Relaxed surfaces of C3H12PBrCl2F2 (P1)

Miller indices refer to the conventional cell with roughly a = 5.4 Å, b = 6.0 Å, c = 8.9 Å, alpha = 79.1°, beta = 74.7°, gamma = 84.5°. A slab's termination, or an adsorbate's site, needn't be the most stable one. Unless it was free, the lattice is the bulk crystal's, which may come from another functional.

A (012) slab (3 Br, 9 C, 6 Cl, 6 F, 36 H and 3 P atoms), relaxed in r2SCAN+rVV10 with the first 39 atoms held:
63
Lattice="5.4072 0 0 -1.2138 13.4858 0 0 0 29.3281" pbc="T T F"
P 2.245 2.967 11.426
H 4.39 8.911 11.429
H 1.371 13.167 11.376
H 0.701 10.798 11.63
H 1.698 8.394 11.74
C 1.513 12.67 12.338
Cl 0.731 7.793 12.372
H 2.56 12.371 12.397
C 0.591 11.471 12.483
H -0.457 11.772 12.528
F 3.302 2.641 12.559
H 1.334 13.41 13.123
H -0.234 4.839 13.209
H 0.815 10.901 13.386
H 1.511 4.993 13.494
C 0.57 4.64 13.915
F 3.52 6.792 14.035
H 0.623 3.571 14.114
Cl 5.224 0.601 14.481
Br 3.559 9.651 14.616
H 0.377 5.17 14.847
H 3.155 4.323 15.142
H 0.767 0.068 15.195
P 2.815 7.609 15.192
H 2.485 1.954 15.395
H 2.268 13.037 15.506
C 3.296 3.826 16.104
Cl 1.301 12.435 16.137
C 2.375 2.627 16.249
H 4.344 3.527 16.163
H 1.327 2.929 16.294
F 3.872 7.283 16.325
H 3.118 4.566 16.888
H 0.337 9.481 16.974
H 2.599 2.057 17.152
H 2.081 9.635 17.26
C 1.141 9.282 17.68
F 4.091 11.434 17.8
H 1.193 8.214 17.88
Cl 2.811 4.618 6.929
H 0.619 8.66 7.5
H 3.771 4.105 7.641
H 0.116 6.202 7.692
H 1.119 3.636 7.997
H 1.937 7.841 8.337
C 0.879 8.102 8.401
Cl 0.144 3.039 8.626
C 0.013 6.861 8.556
H 4.363 7.121 8.643
H 0.756 8.78 9.248
H 0.289 6.288 9.444
F 2.947 2.133 10.279
Cl 3.418 9.379 10.701
Br 2.994 5.001 10.837
Br 5.241 0.81 18.407
H 0.941 9.814 18.609
P 3.342 12.23 18.945
F -1.022 11.922 20.092
H 2.408 0.63 20.566
C 2.767 0.304 21.541
H 3.833 0.504 21.626
H 1.365 12.725 21.657
H 2.238 0.85 22.319

A (012) slab (3 Br, 9 C, 6 Cl, 6 F, 36 H and 3 P atoms), relaxed in r2SCAN+rVV10 with the first 26 atoms held:
63
Lattice="5.4072 0 0 -1.2138 13.4858 0 0 0 27.0402" pbc="T T F"
H 0.767 0.068 11.429
H 3.155 4.323 11.376
P 2.815 7.609 11.426
H 2.485 1.954 11.63
H 2.268 13.037 11.74
C 3.296 3.826 12.338
H 4.344 3.527 12.397
Cl 1.301 12.435 12.372
C 2.375 2.627 12.483
H 1.327 2.929 12.528
F 3.872 7.283 12.559
H 3.118 4.566 13.123
H 0.337 9.481 13.209
H 2.599 2.057 13.386
H 2.081 9.635 13.494
C 1.141 9.282 13.915
F 4.091 11.434 14.035
H 1.193 8.214 14.114
Cl 0.387 5.243 14.481
Br -0.065 0.807 14.616
H 0.947 9.812 14.847
H 3.725 8.965 15.142
H 1.337 4.71 15.195
P 3.385 12.251 15.192
H 3.055 6.596 15.395
H 4.052 4.193 15.506
Cl 3.412 9.495 6.923
H 2.252 0.053 7.541
H 4.366 8.964 7.629
H 0.705 11.046 7.66
H 1.708 8.522 7.987
H 2.467 12.768 8.232
C 1.404 12.961 8.392
Cl 0.747 7.881 8.593
C 0.625 11.663 8.557
H -0.436 11.853 8.728
H 2.524 0.11 9.276
H -0.236 4.741 9.285
H 1.536 4.799 9.354
H 0.998 11.075 9.399
C 0.635 4.535 9.903
H 0.657 3.478 10.161
F 3.518 6.784 10.274
Cl 5.195 0.545 10.717
H 0.575 5.129 10.815
Br 3.567 9.649 10.851
Cl 3.081 3.589 16.131
H -0.469 8.141 16.109
C 3.894 8.459 16.095
C 2.961 7.269 16.251
H 1.916 7.58 16.306
F -0.962 11.928 16.319
H 3.758 9.185 16.899
H 2.442 0.541 16.964
H 3.187 6.694 17.149
F 0.464 2.638 17.618
H 4.042 0.443 17.735
C 2.973 0.284 17.878
H 1.574 12.727 18.127
Br 0.41 5.447 18.443
H 2.624 0.92 18.689
P -0.179 3.334 18.884
F 0.978 2.967 19.897

A (011) slab (2 Br, 6 C, 4 Cl, 4 F, 24 H and 2 P atoms), relaxed in r2SCAN+rVV10 with the first 18 atoms held:
42
Lattice="5.4072 0 0 -1.784 9.612 0 0 0 26.593" pbc="T T F"
F 3.302 1.486 11.264
Cl 3.44 8.468 12.233
H -0.234 3.253 12.723
H -1.017 7.697 12.681
H 1.698 7.1 12.764
H 1.511 3.283 13.046
H 0.623 1.733 13.059
Cl 0.731 6.299 13.11
C 0.57 2.794 13.294
H 0.701 9.355 13.605
F 3.52 4.727 14.248
H 3.155 2.021 14.299
H 0.377 2.916 14.36
C 2.375 0.028 14.653
H 1.327 0.287 14.813
H 4.344 0.889 14.927
C 3.296 1.188 14.99
H 0.815 8.761 15.261
Cl 2.919 5.666 6.898
H 3.878 4.902 7.332
H 1.223 4.337 7.452
Cl 0.258 3.527 7.79
H 0.17 6.786 8.228
F 3.107 1.978 8.957
H 0.182 9.144 9.099
C 0.123 6.989 9.299
H 1.773 8.411 9.311
H -0.928 6.946 9.594
C 0.726 8.349 9.617
H 0.649 6.183 9.815
P 2.326 2.274 10.301
Br 3.109 4.353 10.652
H 0.681 8.563 10.688
P 2.803 4.955 15.639
H 3.123 1.553 16.004
Br 3.419 7.088 15.971
F 3.902 4.253 16.531
H 0.622 5.893 17.924
H 0.907 4.176 18.279
C 1.032 5.192 18.648
H 2.089 5.401 18.803
H 0.503 5.298 19.592

A (001) slab (2 Br, 6 C, 4 Cl, 4 F, 24 H and 2 P atoms), relaxed in r2SCAN+rVV10 with the first 20 atoms held:
42
Lattice="5.4072 0 0 0.5701 5.9774 0 0 0 30.3186" pbc="T T F"
C 2.027 3.708 11.774
H 1.849 4.777 11.918
H 3.075 3.513 12.009
H 1.216 1.808 12.404
Cl 3.955 0.181 12.546
H 5.465 3.131 12.488
C 1.106 2.869 12.642
H 4.905 0.217 13.436
H 1.33 2.995 13.703
H 2.213 0.011 14.004
Cl 1.816 5.92 14.873
Br 4.074 2.799 15.446
F 4.035 0.212 16.795
P 3.33 1.576 17.179
H 0.851 4.152 17.384
H 2.596 4.452 17.509
C 1.655 4.443 18.057
F 4.387 2.036 18.264
H 1.462 5.442 18.448
H 1.708 3.739 18.886
Br 1.885 1.307 6.974
F 2.209 4.725 8.352
P 0.959 0.142 8.646
H 5.574 3.088 8.84
H 3.832 2.766 8.961
C 4.721 3.052 9.517
F 1.926 0.586 9.819
H 4.573 4.036 9.961
H 4.902 2.327 10.309
H 1.885 3.49 10.715
H 4.193 5.006 19.222
C 4.369 5.197 20.282
H 3.616 0.282 20.461
H 5.425 5.007 20.475
H 3.593 3.271 20.879
H 2.427 4.579 21.038
Cl 0.903 1.714 21.129
C 3.482 4.323 21.153
H 1.878 1.619 21.987
H 3.735 4.421 22.21
H 4.569 1.481 22.587
Cl 3.608 1.33 23.451

A (01-1) slab (3 Br, 9 C, 6 Cl, 6 F, 36 H and 3 P atoms), relaxed in r2SCAN+rVV10 with the first 21 atoms held:
63
Lattice="5.4072 0 0 2.483 11.3054 0 0 0 26.1186" pbc="T T F"
H 5.538 2.043 11.442
H 0.245 0.284 11.476
F 6.003 7.158 11.837
C 5.428 1.164 12.081
F 6.355 4.851 12.238
H 4.38 1.108 12.381
P 5.298 5.97 12.608
Cl 3.214 8.781 12.902
H 1.99 1.215 12.984
H 3.676 3.26 13.108
C 0.942 1.263 13.285
H 4.181 9.388 13.528
H 0.801 2.204 13.819
H 0.764 0.45 13.994
H 6.873 9.679 14.056
C 3.624 3.418 14.183
H 2.82 4.116 14.409
H 4.564 3.824 14.553
Cl 5.923 10.371 14.617
H 3.43 2.466 14.677
Br 6.042 6.465 14.671
H 4.903 5.799 6.687
H 4.883 4.059 6.961
C 4.742 5.028 7.442
F 5.541 11.04 7.364
H 3.7 5.088 7.761
F 5.735 8.737 7.86
P 4.752 9.934 8.177
H 1.323 5.075 8.314
Cl 5.636 1.453 8.39
C 5.691 5.207 8.618
H 3.086 7.236 8.589
H 1.176 2.08 9.028
H 5.605 6.203 9.054
H 5.488 4.482 9.411
H 3.823 2.379 9.565
C 3.023 7.35 9.67
H 2.227 8.048 9.917
H 2.812 6.38 10.119
H 3.966 7.726 10.063
Cl 2.884 3.059 10.152
Br 5.496 10.451 10.23
H 3.241 7.975 16.049
H 3.222 9.736 15.967
F 1.135 3.185 16.352
F 1.847 0.946 16.611
C 3.076 8.883 16.635
P 0.612 1.848 17.02
H 2.032 8.891 16.951
Cl 3.787 4.625 17.458
H 5.063 8.936 17.499
C 4.021 8.962 17.822
H 4.794 5.325 17.907
H 2.076 5.723 18.283
H 3.875 9.884 18.388
H 3.863 8.131 18.513
H 6.534 10.998 18.577
Cl 6.499 6.469 18.706
Br 1.205 2.291 19.13
H 6.748 9.496 19.499
C 6.603 10.571 19.577
H 5.68 10.776 20.114
H 7.44 11.017 20.108

A (010) slab (2 Br, 6 C, 4 Cl, 4 F, 24 H and 2 P atoms), relaxed in r2SCAN+rVV10 with the first 16 atoms held:
42
Lattice="5.4072 0 0 -2.3541 8.6239 0 0 0 25.1235" pbc="T T F"
H -0.457 3.658 10.565
H 3.39 7.283 10.73
C -1.214 6.569 10.901
H 2.56 4.063 11.024
H -0.273 7.108 11.004
H 1.371 5.343 11.222
C 1.513 4.261 11.257
H -1.407 6.013 11.818
H 1.334 3.937 12.285
F 1.737 7.513 12.839
Cl 1.301 0.829 12.903
H 2.268 1.673 13.12
H -0.447 2.197 13.42
Cl 4.011 3.08 13.538
P 1.031 6.9 14.116
F 2.088 5.752 14.383
Cl 0.777 1.949 6.876
F 1.21 8.367 6.916
H 1.727 2.79 7.163
H 4.379 3.344 7.427
Cl 3.447 4.233 7.593
P 0.422 7.911 8.208
F 1.369 6.7 8.583
H 0.704 3.954 9.276
Br 3.59 0.818 9.637
H -1.159 5.874 10.066
H 0.814 2.478 10.234
C 0.591 3.546 10.282
H 1.238 3.309 15.417
Br 1.752 8.393 15.623
H 1.35 1.583 15.767
H -0.958 5.125 16.077
C 1.242 2.569 16.221
H 0.263 2.608 16.701
H 3.334 2.824 16.721
H 0.545 5.603 16.905
C -0.542 5.608 16.959
H -0.9 6.635 17.016
C 2.361 2.84 17.215
H 2.248 3.818 17.686
H -0.854 5.061 17.846
H 2.378 2.089 18.008

A (1-10) slab (3 Br, 9 C, 6 Cl, 6 F, 36 H and 3 P atoms), relaxed in r2SCAN+rVV10 with the first 35 atoms held:
63
Lattice="8.4533 0 0 2.7122 8.5181 0 0 0 28.3043" pbc="T T F"
H 9.584 8.375 11.319
F 4.052 0.748 11.428
C 7.646 0.555 11.633
H 3.795 5.009 11.631
H 8.301 3.503 11.834
H 2.278 2.942 11.978
H 7.185 1.42 12.107
H 8.317 0.056 12.329
F 5.226 7.876 12.573
C 8.856 3.725 12.747
H 9.104 4.788 12.74
Cl 5.148 3.636 12.846
C 1.648 2.863 12.868
H 1.393 1.811 13
H 5.844 4.57 13.426
H 8.184 3.547 13.59
H 2.251 3.161 13.727
H 3.586 1.16 14.577
Cl 6.886 6.107 14.749
Br 2.452 6.676 14.687
P 9.515 8.43 14.899
H 2.242 0.134 15.133
F 7.876 1.025 15.241
C 3.016 0.832 15.446
H 7.619 5.286 15.445
H 3.671 3.78 15.648
H 6.102 3.219 15.791
H 2.556 1.697 15.92
H 3.688 0.333 16.142
F 9.05 8.153 16.386
C 4.227 4.002 16.561
H 4.474 5.065 16.553
C 5.472 3.14 16.682
Cl 8.971 3.913 16.659
H 5.216 2.088 16.814
H 5.508 1.789 7.579
H 4.285 0.706 8.267
C 5.033 1.463 8.501
H 4.554 2.312 8.983
H 5.78 1.04 9.168
H 8.217 0.883 10.765
Cl 3.105 5.771 10.842
Br 7.048 6.432 10.788
P 5.674 8.174 11.08
H 9.642 4.88 17.208
H 3.554 3.825 17.404
H 6.08 3.433 17.541
Br 6.429 6.761 18.49
Cl 2.057 6.462 18.652
P 4.982 8.51 18.675
F 3.342 1.119 18.924
H 2.749 5.614 19.358
H 1.542 3.128 19.491
H 7.75 4.276 19.454
H 8.681 1.962 19.624
H 5.146 5.135 19.784
C 9.173 2.796 20.13
F 4.585 8.27 20.182
C 8.184 3.922 20.391
Cl 4.291 4.362 20.384
H 8.661 4.776 20.875
H 7.366 3.589 21.032
H 1.152 2.415 21.057

A (-111) slab (4 Br, 12 C, 8 Cl, 8 F, 48 H and 4 P atoms), relaxed in r2SCAN+rVV10 with the first 52 atoms held:
84
Lattice="8.4533 0 0 -1.9176 9.5862 0 0 0 29.998" pbc="T T F"
Cl 5.148 6.853 11.154
H 6.872 2.779 11.257
C 7.646 3.544 11.267
H 5.844 7.941 11.315
H 7.185 4.526 11.357
C 1.648 6.153 11.482
Br 4.37 0.789 11.633
Cl 0.35 0.291 11.917
H -0.269 7.067 11.872
H 1.393 5.24 12.022
H -0.136 3.362 12.104
H 2.251 6.768 12.152
F 2.514 2.819 12.605
H -0.835 9.4 12.882
H 3.586 5.27 13.727
H 3.671 8.1 13.667
H 6.392 0.053 13.987
H 6.102 7.642 14.022
F -0.578 5.41 14.391
C 4.227 8.667 14.417
P 6.803 4.253 14.519
Cl 0.518 8.624 14.543
H 2.242 4.55 14.645
H 3.132 0.126 14.703
C 3.016 5.315 14.655
H 2.556 6.297 14.746
C 5.472 7.924 14.87
Br -0.26 2.56 15.022
Cl 4.174 2.062 15.305
H 3.555 8.839 15.261
H 5.216 7.011 15.41
H 3.688 5.134 15.493
H 6.075 8.539 15.54
F 6.337 4.59 15.994
H 4.907 1.585 16.271
H 0.959 0.285 17.056
H -1.044 7.041 17.116
H 1.762 1.824 17.376
H 1.472 9.414 17.411
C 1.514 0.851 17.805
F 3.246 7.181 17.779
Cl 6.259 0.809 17.931
P 2.173 6.024 17.908
H 6.066 6.321 18.034
C 6.84 7.086 18.044
H 6.955 1.897 18.092
H 6.379 8.068 18.134
C 2.76 0.109 18.259
Br 3.564 4.331 18.41
H 0.842 1.024 18.649
Cl -0.456 3.833 18.694
H 0.587 8.782 18.799
H 5.842 3.541 7.407
H 4.242 3.575 8.17
C 5.312 3.505 8.356
H 5.537 2.565 8.858
H 5.628 4.335 8.984
H -0.237 3.5 10.339
H -0.16 6.328 10.283
H 2.284 5.885 10.634
H 0.649 7.864 10.595
C 0.401 6.893 11.028
P 3.2 2.651 11.192
F 4.335 3.722 11.422
H 3.365 0.722 18.93
H -0.941 6.904 18.881
F 1.704 6.371 19.378
H 0.248 3.382 19.692
H 4.916 2.309 20.337
H 7.168 1.236 20.78
H 6.011 3.431 21.144
F -1.048 8.916 21.059
C 5.465 2.49 21.263
P 6.253 7.886 21.386
Cl 1.44 2.745 21.469
C 6.423 1.348 21.572
H 2.141 3.834 21.553
H 5.881 0.403 21.651
H 4.568 4.88 21.701
Br -0.929 6.092 21.888
H 4.733 2.605 22.065
Cl 3.58 5.583 22.135
H 6.953 1.511 22.511
F 5.968 8.376 22.857

A (110) slab (3 Br, 9 C, 6 Cl, 6 F, 36 H and 3 P atoms), relaxed in r2SCAN+rVV10 with the first 24 atoms held:
63
Lattice="7.6894 0 0 -0.3292 8.9334 0 0 0 26.2691" pbc="T T F"
Cl 5.004 7.531 10.947
H 4.096 4.506 11.202
H 2.342 4.642 11.324
H 4.45 6.95 11.973
H 0.304 3.263 12.32
H 1.165 1.71 12.398
F 3.789 1.149 12.577
H 0.541 5.597 12.714
P 5.292 1.61 12.752
H 6.474 5.539 12.805
C 0.885 2.6 12.958
H 7.324 7.032 13.198
H 1.783 3.119 13.292
C 7.367 5.945 13.284
F 4.985 2.985 13.474
H 0.301 2.306 13.829
Cl 3.486 6.016 13.813
H 2.916 7.098 14.261
Br 5.775 0.378 14.57
C 7.44 5.505 14.736
H 7.358 4.42 14.828
Cl 1.603 8.831 14.945
H 0.694 5.806 15.2
H 6.63 5.942 15.322
Cl 0.506 6.442 7.033
H 0.102 5.753 8.05
H 4.532 0.587 8.112
H 3.526 2.043 8.294
H 3.959 4.428 8.708
F 7.108 0.017 8.796
C 4.259 1.402 8.778
H 2.202 4.379 8.776
P 0.956 0.371 8.869
H 5.142 1.991 9.019
C 3.092 4.75 9.286
H 3.056 5.84 9.254
F 0.782 1.764 9.607
H 3.845 0.989 9.697
Cl 6.884 4.611 9.875
H 6.249 5.685 10.234
C 3.153 4.235 10.716
Br 1.161 8.045 10.655
H 3.069 3.147 10.751
H 0.846 8.229 15.815
H 4.935 4.05 16.177
F 0.42 2.381 16.513
P 1.911 2.863 16.669
H 2.849 6.55 16.975
H 4.606 6.596 17.03
H 3.688 8.098 17.075
H 5.428 2.718 17.248
C 5.257 3.791 17.184
F 1.602 4.212 17.425
H 6.183 4.319 17.41
C 3.702 7.064 17.424
Cl 7.398 7.808 17.735
H 4.498 4.088 17.906
H 0.457 8.78 18.159
Br 2.44 1.603 18.489
C 3.65 6.99 18.943
H 3.68 5.957 19.295
H 2.731 7.437 19.331
H 4.492 7.518 19.395

A (111) slab (3 Br, 9 C, 6 Cl, 6 F, 36 H and 3 P atoms), relaxed in r2SCAN+rVV10 with the first 26 atoms held:
63
Lattice="7.6894 0 0 3.0722 8.6171 0 0 0 26.4617" pbc="T T F"
Br 4.56 5.199 10.985
Cl 8.406 4.599 11.094
H 8.257 8.22 11.125
H 6.774 7.251 11.223
F 3.77 8.017 11.223
H 7.851 3.609 11.733
H 2.186 1.973 11.816
H 3.943 2.067 11.762
C 3.079 2.111 12.429
Cl 6.887 1.928 12.93
H 3.036 3.114 12.856
H 3.07 0.044 13.089
C 3.152 1.047 13.511
F 6.861 6.103 13.721
H 6.317 2.679 13.829
H 4.237 6.683 13.823
H 4.096 1.099 14.061
P 8.365 6.43 14.09
H 2.342 1.162 14.232
H 3.377 8.096 14.475
C 3.957 7.212 14.732
Br 8.848 4.496 15.129
Cl 5.004 3.896 15.238
H 4.856 7.517 15.269
H 3.373 6.548 15.367
F 8.057 7.314 15.368
Cl 4.063 5.442 7.013
H 7.449 2.506 7.373
H 5.716 2.783 7.502
H 3.592 4.403 7.621
C 6.649 2.769 8.067
H 6.832 3.787 8.416
Cl 2.654 2.582 8.755
H 6.349 0.777 8.88
C 6.573 1.788 9.226
H 2.02 3.342 9.593
F 2.522 6.8 9.632
H 7.62 7.413 9.674
H 7.518 1.745 9.776
H 5.791 2.068 9.936
P 4.037 7.125 9.938
H 3.696 0.198 10.361
C 7.351 7.927 10.594
H 4.319 2.896 15.704
H 6.427 1.188 16.039
H 0.492 1.305 15.989
C 7.315 1.375 16.648
H 7.26 2.403 17.011
Cl 3.395 1.385 17.164
H 10.457 7.97 17.426
C 7.402 0.381 17.795
F 3.372 5.242 17.824
H 4.02 2.112 18.04
P 4.857 5.624 18.184
H 0.626 0.519 18.377
H 8.204 5.52 18.444
H 7.767 7.24 18.386
H 6.557 0.487 18.478
C 8.121 6.435 19.027
Br 5.417 3.691 19.252
H 9.101 6.697 19.422
F 4.534 6.484 19.463
H 7.433 6.286 19.856

A (10-1) slab (3 Br, 9 C, 6 Cl, 6 F, 36 H and 3 P atoms), relaxed in r2SCAN+rVV10 with the first 28 atoms held:
63
Lattice="6.0045 0 0 2.2118 11.3894 0 0 0 28.1946" pbc="T T F"
H 6.664 6.154 11.312
C 7.03 7.171 11.439
H 3.075 10.503 11.633
C 8.032 10.582 11.937
H 7.128 7.385 12.503
H 5.726 0.075 12.573
H 7.8 9.712 12.553
Cl 2.492 1.27 13.104
H 2.618 2.561 13.214
P 4.335 7.808 13.471
F 4.893 9.289 13.501
Cl 2.51 4.809 13.575
H 5.572 2.04 14.055
H 5.557 3.799 14.2
F 3.044 8.075 14.347
C 5.411 2.867 14.749
H 2.671 4.797 14.867
H 4.635 0.064 14.992
H 2.515 10.856 14.98
H 4.365 2.829 15.065
Br 5.623 6.93 15.091
H 7.178 9.739 15.327
C 7.543 10.756 15.455
H 1.377 2.698 15.649
C 6.334 2.778 15.952
H 7.642 10.97 16.518
H 6.101 1.907 16.569
H 6.239 3.66 16.588
H 1.716 5.312 7.254
H 5.951 5.389 7.306
C 6.845 5.161 7.884
H 0.81 4.125 8.218
H 6.894 5.821 8.748
Cl 2.082 1.237 9.405
P 3.813 4.282 9.677
F 4.189 5.797 9.939
H 7.291 9.85 10.029
H 5.06 0.213 10.18
F 2.522 4.264 10.592
H 2.182 1.26 10.693
C 7.117 10.671 10.726
H 2.001 7.272 10.966
H 6.334 7.87 10.98
H 6.067 10.635 11.022
Br 5.238 3.318 11.11
Cl 3.035 4.807 17.132
H 3.178 6.093 17.24
F 3.211 1.398 17.355
P 4.829 11.329 17.397
Cl 2.991 8.344 17.512
F 1.357 0.26 18.29
H 6.038 7.162 18.272
H 5.994 5.411 18.481
H 2.975 8.402 18.812
C 5.886 6.364 19.002
Br 6.157 10.509 19.064
H 4.854 6.431 19.353
H 1.892 6.37 19.827
C 6.863 6.476 20.163
H 4.387 9.647 20.424
H 6.772 7.441 20.667
H 6.686 5.7 20.909
Cl 3.393 8.995 20.952

A (102) slab (3 Br, 9 C, 6 Cl, 6 F, 36 H and 3 P atoms), relaxed in r2SCAN+rVV10 with the first 23 atoms held:
63
Lattice="6.0045 0 0 0.6715 12.0622 0 0 0 25.9522" pbc="T T F"
H 3.343 0.873 10.798
Cl 4.349 10.689 10.973
F 5.051 6.295 11.42
H 1.953 7.263 11.792
H 1.424 9.78 11.793
H 1.331 4.495 11.966
H 4.474 10.647 12.269
H 3.233 8.223 12.534
C 2.186 7.924 12.629
H 6.222 8.813 12.634
C 1.262 9.13 12.655
Br 0.29 0.761 12.939
C 1.697 4.42 12.988
H 2.673 4.899 13.063
H 1.795 3.37 13.257
H 2.091 7.336 13.543
H 1.409 9.727 13.557
P 5.006 2.426 13.73
H 1.001 4.919 13.66
F 3.716 1.564 14.044
Cl 4.367 10.405 14.532
H 4.528 9.114 14.589
Cl 4.862 6.868 14.765
Cl 3.256 6.179 6.823
H 3.115 4.9 6.955
Cl 2.856 2.637 7.225
H 5.986 1.357 7.716
H 1.51 11.031 7.961
H 1.02 8.343 8.078
H 3.121 2.569 8.492
H 4.856 0.358 8.621
C 5.862 0.786 8.637
H 1.918 0.12 8.736
C 1.582 11.761 8.769
C 1.342 8.238 9.112
Br 5.902 4.577 9.193
H 2.304 8.73 9.245
H 1.444 7.18 9.34
H 5.91 1.487 9.472
H 1.478 11.22 9.712
H 0.609 8.701 9.771
P 4.576 6.243 9.904
F 3.268 5.387 10.164
Cl 3.177 2.163 10.785
F 5.57 2.461 15.212
H 5.812 7.183 15.583
H 2.379 3.375 15.717
H 1.928 5.875 15.661
H 1.723 0.522 16.015
H 3.812 4.311 16.157
C 2.793 4.059 16.46
C 1.942 5.311 16.597
Br 1.457 8.883 16.633
H 3.232 0.968 16.83
H 0.909 5.065 16.855
C 2.243 0.533 16.971
H 3.02 11.577 17.342
H 2.856 3.517 17.404
H 2.33 5.973 17.373
P 6.156 10.563 17.415
H 1.683 1.132 17.686
F 4.881 9.699 17.76
F 0.736 10.631 18.878

A (100) slab (2 Br, 6 C, 4 Cl, 4 F, 24 H and 2 P atoms), relaxed in r2SCAN+rVV10 with the first 16 atoms held:
42
Lattice="6.0045 0 0 1.6983 8.7766 0 0 0 24.3689" pbc="T T F"
F 4.38 2.292 10.33
F 2.531 0.826 10.528
H 1.42 4.651 10.5
Br 6.808 8.244 10.666
Cl 4.191 5.47 11.52
H 0.66 1.857 12.16
H 4.316 6.568 12.208
H 2.001 3.009 12.363
H 6.334 3.535 12.647
C 1.025 2.703 12.739
H 1.266 5.72 12.718
Cl 4.209 8.402 13.558
C 7.109 6.138 13.714
H 7.256 7.218 13.652
H 1.124 2.407 13.782
H 6.064 5.96 13.977
H 1.24 1.311 6.621
H 5.639 2.007 6.929
H 5.88 0.245 7.024
C 0.328 1.217 7.208
H 6.743 4.235 7.521
H 0.578 1.3 8.265
Cl 3.78 7.121 8.304
H 6.722 5.774 8.375
C 6.58 4.699 8.494
H 5.536 4.531 8.767
H 2.559 4.217 9.229
H 3.963 6.493 9.419
C 1.516 4.13 9.544
P 3.82 0.987 9.625
H 1.31 3.074 9.734
H 3.078 5.592 14.451
C 2.029 5.509 14.745
H 4.225 7.779 14.701
P 4.333 2.291 14.766
H 1.809 4.449 14.878
F 4.936 3.618 15.362
F 3.071 2.206 15.707
H 1.918 5.985 15.723
Br 5.648 0.824 15.918
H 5.667 8.013 16.645
Cl 4.724 7.129 16.78

A (101) slab (3 Br, 9 C, 6 Cl, 6 F, 36 H and 3 P atoms), relaxed in r2SCAN+rVV10 with the first 29 atoms held:
63
Lattice="6.0045 0 0 1.1849 9.0713 0 0 0 29.4076" pbc="T T F"
C 2.699 8.331 11.299
H 0.738 1.286 11.388
Cl 3.695 2.309 11.991
H 1.845 4.939 12.13
H 2.605 8.179 12.375
H 3.856 1.16 12.582
H 3.186 5.765 12.957
C 2.21 5.298 13.089
H 1.514 6.032 13.492
Cl 5.376 8.264 13.681
H 2.309 4.457 13.773
Br 0.803 1.954 14.574
P 5.52 3.796 14.597
H 2.451 7.78 14.805
H 5.501 8.767 14.875
F 4.229 3.145 15.242
F 6.078 4.459 15.922
H 2.98 5.494 15.856
C 2.289 7.551 15.86
H 1.244 7.254 15.973
H 4.26 6.676 16.129
C 3.213 6.444 16.34
H 2.436 8.47 16.429
Cl 4.209 0.422 17.032
H 2.358 3.052 17.171
H 3.118 6.292 17.416
H 5.554 8.344 17.623
H 3.7 3.878 17.998
C 2.724 3.411 18.13
Cl 3.682 4.302 6.917
H 1.4 6.852 6.932
H 3.691 3.136 7.475
H 2.703 7.8 7.689
C 1.774 7.26 7.868
H 1.038 7.942 8.29
Cl 3.597 1.079 8.593
H 1.966 6.439 8.557
Br 6.442 3.916 9.616
P 5.105 5.72 9.637
H 0.739 0.591 9.766
H 3.737 1.583 9.779
F 3.813 5.032 10.24
C 0.586 0.364 10.821
H 2.47 7.381 10.813
H 5.546 0.068 10.943
F 5.61 6.365 11.001
H 3.745 8.567 11.086
H 2.027 4.145 18.534
H 2.825 2.572 18.816
Cl 5.927 6.498 18.847
H 6.894 7.194 19.359
P 6.049 1.841 19.568
Br 2.531 9.046 19.634
H 3.008 5.873 20.044
F 4.784 1.234 20.289
F 0.661 2.567 20.824
H 3.529 3.572 20.96
C 2.884 5.637 21.104
H 4.832 4.709 21.316
H 1.831 5.396 21.269
C 3.783 4.479 21.511
H 3.114 6.539 21.672
H 3.686 4.253 22.573

A (112) slab (3 Br, 9 C, 6 Cl, 6 F, 36 H and 3 P atoms), relaxed in r2SCAN+rVV10 with the first 21 atoms held:
63
Lattice="7.6894 0 0 -1.2157 10.2 0 0 0 23.1096" pbc="T T F"
F 2.573 4.947 10.451
H 0.97 9.82 10.532
H 2.727 9.928 10.522
H -0.051 5.435 10.78
Cl 0.716 2.314 10.94
P 4.077 5.095 10.921
H 1.855 7.54 10.912
H 0.162 1.149 11.122
Br 4.56 2.906 11.084
C 1.864 9.697 11.149
Cl 5.671 9.327 11.533
C 1.937 8.285 11.705
C -0.331 5.549 11.825
H 3.036 0.24 11.947
H 6.778 6.461 11.949
H 6.774 4.684 12.135
H 2.88 8.109 12.229
F 3.77 5.384 12.447
H 0.568 5.61 12.439
H 1.126 8.098 12.411
H 5.102 9.647 12.659
H 7.448 1.951 6.83
H 5.69 1.975 6.898
F 5.971 7.237 7.11
H 3.374 7.816 7.311
H 5.27 9.831 7.3
C 6.591 1.793 7.486
Cl 4.193 4.626 7.541
P -0.199 7.379 7.513
H 3.622 3.474 7.689
Br 0.292 5.21 7.714
Cl 2.605 1.418 7.984
C 6.589 0.392 8.076
H 6.623 2.552 8.269
C 3.081 7.886 8.356
H 2.451 8.761 8.503
H 7.515 0.185 8.619
H 2.546 6.98 8.633
H 5.761 0.257 8.774
F -0.436 7.724 9.042
H 3.973 7.978 8.976
H 1.991 1.765 9.074
F 6.9 2.633 13.924
H -0.703 7.524 14.017
H 5.258 7.482 14.194
Cl 5.077 0.077 14.431
P 0.723 2.786 14.361
Br 1.24 0.599 14.474
H 6.154 5.171 14.522
H 3.222 9.164 14.607
H 3.973 3.251 14.667
C 6.19 7.328 14.744
H 1.072 7.351 14.831
Cl 2.261 7.083 15.247
C 6.257 5.918 15.311
H 6.246 8.09 15.523
C 3.917 3.218 15.754
H -0.494 5.73 15.839
F 0.445 3.039 15.895
H 5.449 5.748 16.024
H 3.385 2.322 16.067
H 3.396 4.102 16.121
H 4.925 3.193 16.162
